Relaxed structures: F-43m GaAs(111)B on R-3m MgAl2Se4(0001)

4 cells of GaAs(111)B on 4 of MgAl2Se4(0001), with [01-1] along [1-210]; the film is strained by −3.0% and −3.0% in the plane and +1.5% along its normal. The learned potential PET-MAD placed the film on the substrate, for up to three pairs of terminations. DFT then relaxed up to 6 Å on each side of the interface, with the rest of the substrate held and the rest of the film rigid, and the same atoms of each slab alone.

The interface (16 Al, 28 As, 28 Ga, 8 Mg and 32 Se atoms), relaxed in r2SCAN+rVV10:
112
Lattice="7.7483 0 0 -3.8742 6.7102 0 0 0 60.48" pbc="T T F"
Se 1.94 1.104 7.217
Se 5.815 1.104 7.217
Se 0.003 4.459 7.217
Se 3.877 4.459 7.217
Al 0.003 2.222 8.277
Al 3.877 2.222 8.277
Al -1.935 5.577 8.277
Al 1.94 5.577 8.277
Se 0.001 2.236 10.56
Se 3.875 2.236 10.56
Se -1.936 5.591 10.56
Se 1.938 5.591 10.56
Mg 1.937 1.118 11.994
Mg 5.811 1.118 11.994
Mg 0 4.473 11.994
Mg 3.874 4.473 11.994
Se 0 0 13.427
Se 3.874 0 13.427
Se -1.937 3.355 13.427
Se 1.937 3.355 13.427
Al 0 0 15.711
Al 3.874 0 15.711
Al -1.937 3.355 15.711
Al 1.937 3.355 15.711
Se 1.937 1.118 16.764
Se 5.811 1.118 16.764
Se 0 4.473 16.764
Se 3.874 4.473 16.764
Se 0 0 20.082
Se 3.874 0 20.082
Se -1.937 3.355 20.082
Se 1.937 3.355 20.082
Al 1.937 1.118 21.134
Al 5.811 1.118 21.134
Al 0 4.473 21.134
Al 3.874 4.473 21.134
Se 1.937 1.118 23.419
Se 5.811 1.118 23.419
Se 0 4.473 23.419
Se 3.874 4.473 23.419
Mg 0 0 24.851
Mg 3.874 0 24.851
Mg -1.937 3.355 24.851
Mg 1.937 3.355 24.851
Se 0 2.236 26.295
Se 3.874 2.245 26.284
Se -1.944 5.587 26.284
Se 1.944 5.587 26.284
Al 0.003 2.235 28.588
Al 3.875 2.34 28.568
Al -2.027 5.537 28.568
Al 2.03 5.537 28.568
Se 0.002 6.708 29.418
Se 0.001 0.003 29.681
Se -1.931 3.35 29.681
Se 1.934 3.352 29.683
Ga 3.878 0.002 32.011
As 3.873 4.475 33.003
As 2.045 1.057 33.251
As 5.706 1.06 33.255
As 0 4.599 33.254
Ga 0.002 2.239 33.797
Ga 3.873 2.39 34.198
Ga -2.069 5.518 34.197
Ga 2.068 5.518 34.199
As -0.001 2.239 36.394
As 3.873 2.248 36.603
As -1.945 5.591 36.603
As 1.943 5.59 36.605
Ga -0.001 0.003 37.418
Ga 3.873 0.003 37.418
Ga -1.938 3.358 37.418
Ga 1.936 3.358 37.418
As -0.001 0.003 39.86
As 3.873 0.003 39.86
As -1.938 3.358 39.86
As 1.936 3.358 39.86
Ga 1.936 1.121 40.729
Ga 5.81 1.121 40.729
Ga -0.001 4.476 40.729
Ga 3.873 4.476 40.729
As 1.936 1.121 43.172
As 5.81 1.121 43.172
As -0.001 4.476 43.172
As 3.873 4.476 43.172
Ga -0.001 2.24 44.04
Ga 3.873 2.24 44.04
Ga -1.939 5.595 44.04
Ga 1.936 5.595 44.04
As -0.001 2.24 46.483
As 3.873 2.24 46.483
As -1.938 5.595 46.483
As 1.936 5.595 46.483
Ga -0.001 0.003 47.351
Ga 3.873 0.003 47.351
Ga -1.938 3.358 47.351
Ga 1.936 3.358 47.351
As 0.001 0.015 49.777
As 3.874 0.003 49.807
As -1.928 3.353 49.777
As 1.929 3.355 49.777
Ga 3.875 4.479 50.608
Ga 1.928 1.13 50.701
Ga 5.821 1.127 50.701
Ga -0.001 4.465 50.704
As 3.877 4.474 53.097
As 1.639 1.29 53.174
As 6.108 1.287 53.174
As -0.002 4.129 53.177
Ga 3.875 2.061 53.268
Ga -1.781 5.681 53.272
Ga 1.785 5.676 53.269

The strained slab of F-43m GaAs(111)B alone (28 As and 28 Ga atoms), relaxed in r2SCAN+rVV10:
56
Lattice="7.7483 0 0 -3.8742 6.7102 0 0 0 34.56" pbc="T T F"
Ga 1.94 3.358 6.656
As 5.81 1.122 7.647
As 1.936 1.229 7.947
As 0.093 4.422 7.944
As 3.781 4.424 7.95
Ga -1.937 5.595 8.488
Ga -0.141 2.159 8.843
Ga 4.013 2.159 8.845
Ga 1.935 5.757 8.843
As -1.939 5.595 11.078
As -0.005 2.238 11.26
As 3.875 2.239 11.262
As 1.935 5.599 11.261
Ga -0.003 0.004 12.082
Ga 3.872 0.004 12.082
Ga -1.94 3.359 12.082
Ga 1.935 3.359 12.082
As -0.002 0.004 14.525
As 3.872 0.004 14.525
As -1.939 3.359 14.525
As 1.935 3.359 14.525
Ga 1.935 1.122 15.393
Ga 5.809 1.122 15.393
Ga -0.003 4.477 15.393
Ga 3.872 4.477 15.393
As 1.935 1.122 17.836
As 5.809 1.122 17.836
As -0.002 4.477 17.836
As 3.872 4.477 17.836
Ga -0.003 2.24 18.704
Ga 3.872 2.24 18.704
Ga -1.94 5.596 18.704
Ga 1.934 5.596 18.704
As -0.002 2.24 21.147
As 3.872 2.24 21.147
As -1.94 5.596 21.147
As 1.935 5.596 21.147
Ga -0.003 0.004 22.015
Ga 3.872 0.004 22.015
Ga -1.94 3.359 22.015
Ga 1.935 3.359 22.015
As 0 0.016 24.441
As -1.929 3.353 24.441
As 1.928 3.356 24.441
As 3.872 0.004 24.472
Ga 3.874 4.48 25.272
Ga 1.927 1.13 25.366
Ga 5.819 1.128 25.365
Ga -0.002 4.466 25.368
As 1.637 1.29 27.838
As 6.107 1.288 27.839
As -0.003 4.13 27.841
As 3.876 4.474 27.762
Ga 3.874 2.062 27.933
Ga -1.782 5.681 27.937
Ga 1.784 5.677 27.934

The interface (16 Al, 28 As, 28 Ga, 8 Mg and 32 Se atoms), relaxed in r2SCAN+rVV10:
112
Lattice="7.7483 0 0 -3.8742 6.7102 0 0 0 61.44" pbc="T T F"
Se 1.94 1.104 6.512
Se 5.815 1.104 6.512
Se 0.003 4.459 6.512
Se 3.877 4.459 6.512
Al 0.003 2.222 7.572
Al 3.877 2.222 7.572
Al -1.935 5.577 7.572
Al 1.94 5.577 7.572
Se 0.001 2.236 9.855
Se 3.875 2.236 9.855
Se -1.936 5.591 9.855
Se 1.938 5.591 9.855
Mg 1.937 1.118 11.289
Mg 5.811 1.118 11.289
Mg 0 4.473 11.289
Mg 3.874 4.473 11.289
Se 0 0 12.722
Se 3.874 0 12.722
Se -1.937 3.355 12.722
Se 1.937 3.355 12.722
Al 0 0 15.007
Al 3.874 0 15.007
Al -1.937 3.355 15.007
Al 1.937 3.355 15.007
Se 1.937 1.118 16.059
Se 5.811 1.118 16.059
Se 0 4.473 16.059
Se 3.874 4.473 16.059
Se 0 0 19.377
Se 3.874 0 19.377
Se -1.937 3.355 19.377
Se 1.937 3.355 19.377
Al 1.937 1.118 20.429
Al 5.811 1.118 20.429
Al 0 4.473 20.429
Al 3.874 4.473 20.429
Se 1.937 1.118 22.714
Se 5.811 1.118 22.714
Se 0 4.473 22.714
Se 3.874 4.473 22.714
Mg 0 0 24.146
Mg 3.874 0 24.146
Mg -1.937 3.355 24.146
Mg 1.937 3.355 24.146
Se -0.001 2.237 25.572
Se 3.873 2.237 25.59
Se -1.938 5.592 25.572
Se 1.935 5.592 25.573
Al 0 2.226 27.863
Al 3.874 2.233 27.883
Al -1.943 5.591 27.863
Al 1.942 5.591 27.863
Se -1.929 3.356 28.914
Se 1.928 3.356 28.914
Se 0 6.696 28.914
Se 3.874 6.706 28.917
As 2.005 1.142 32.078
As 5.732 1.144 32.08
As 3.869 4.374 32.078
Ga -0.005 1.766 33.202
Ga 3.867 2.221 33.203
Ga -2.335 5.802 33.203
Ga 2.325 5.803 33.203
As 3.868 2.222 35.625
As -0.007 2.259 35.596
As -1.912 5.559 35.597
As 1.899 5.559 35.598
Ga 3.868 6.696 36.444
Ga 3.867 0.005 36.476
Ga 1.948 3.33 36.476
Ga 5.787 3.331 36.477
As 1.931 3.341 38.91
As 5.805 3.341 38.91
As -0.006 6.697 38.91
As 3.868 6.697 38.91
Ga 1.931 1.105 39.779
Ga 5.805 1.105 39.779
Ga -0.006 4.46 39.779
Ga 3.868 4.46 39.779
As 1.931 1.105 42.222
As 5.805 1.105 42.222
As -0.006 4.46 42.222
As 3.868 4.46 42.222
Ga -0.006 2.223 43.09
Ga 3.868 2.223 43.09
Ga -1.944 5.578 43.09
Ga 1.931 5.578 43.09
As -0.006 2.223 45.533
As 3.868 2.223 45.533
As -1.943 5.578 45.533
As 1.931 5.578 45.533
Ga 1.931 3.342 46.401
Ga 5.805 3.342 46.401
Ga -0.006 6.697 46.401
Ga 3.868 6.697 46.401
As 1.931 3.341 48.844
As 5.805 3.341 48.844
As -0.006 6.697 48.844
As 3.868 6.697 48.844
Ga 1.931 1.106 49.383
Ga 5.805 1.132 49.818
Ga -0.032 4.446 49.817
Ga 3.892 4.447 49.817
As 1.932 1.096 51.659
As 5.807 1.219 52.385
As -0.1 4.4 52.384
As 3.961 4.399 52.382
Ga 1.93 5.58 52.59
Ga 0.318 2.039 53.161
Ga 3.554 2.035 53.155
Ga -1.943 5.935 53.159
As 1.939 1.099 54.914

The strained slab of F-43m GaAs(111)B alone (28 As and 28 Ga atoms), relaxed in r2SCAN+rVV10:
56
Lattice="7.7483 0 0 -3.8742 6.7102 0 0 0 36" pbc="T T F"
As 2.009 1.144 6.61
As 5.727 1.145 6.611
As 3.869 4.367 6.61
Ga -0.006 1.755 7.73
Ga 3.867 2.22 7.75
Ga -2.344 5.805 7.731
Ga 2.333 5.806 7.732
As -0.008 2.26 10.125
As -1.911 5.557 10.127
As 1.897 5.558 10.127
As 3.867 2.222 10.166
Ga 3.867 0.004 11.009
Ga 1.946 3.33 11.009
Ga 5.787 3.33 11.011
Ga 3.868 6.696 10.974
As 1.927 3.343 13.443
As 5.801 3.343 13.443
As -0.01 6.698 13.443
As 3.864 6.698 13.443
Ga 1.927 1.107 14.311
Ga 5.801 1.107 14.311
Ga -0.01 4.462 14.311
Ga 3.864 4.462 14.311
As 1.927 1.107 16.754
As 5.801 1.107 16.754
As -0.01 4.462 16.754
As 3.864 4.462 16.754
Ga -0.01 2.225 17.622
Ga 3.864 2.225 17.622
Ga -1.947 5.58 17.622
Ga 1.927 5.58 17.622
As -0.01 2.225 20.065
As 3.864 2.225 20.065
As -1.947 5.58 20.065
As 1.927 5.58 20.065
Ga 1.927 3.343 20.934
Ga 5.801 3.343 20.934
Ga -0.01 6.698 20.934
Ga 3.864 6.698 20.934
As 1.927 3.343 23.376
As 5.801 3.343 23.376
As -0.01 6.698 23.376
As 3.864 6.698 23.376
Ga 1.927 1.108 23.915
Ga 5.801 1.134 24.35
Ga -0.035 4.448 24.35
Ga 3.888 4.449 24.349
As 1.929 1.098 26.191
As 5.804 1.221 26.917
As -0.104 4.402 26.916
As 3.958 4.401 26.915
Ga 1.926 5.582 27.123
Ga 0.315 2.041 27.693
Ga 3.551 2.037 27.688
Ga -1.947 5.937 27.691
As 1.935 1.101 29.446
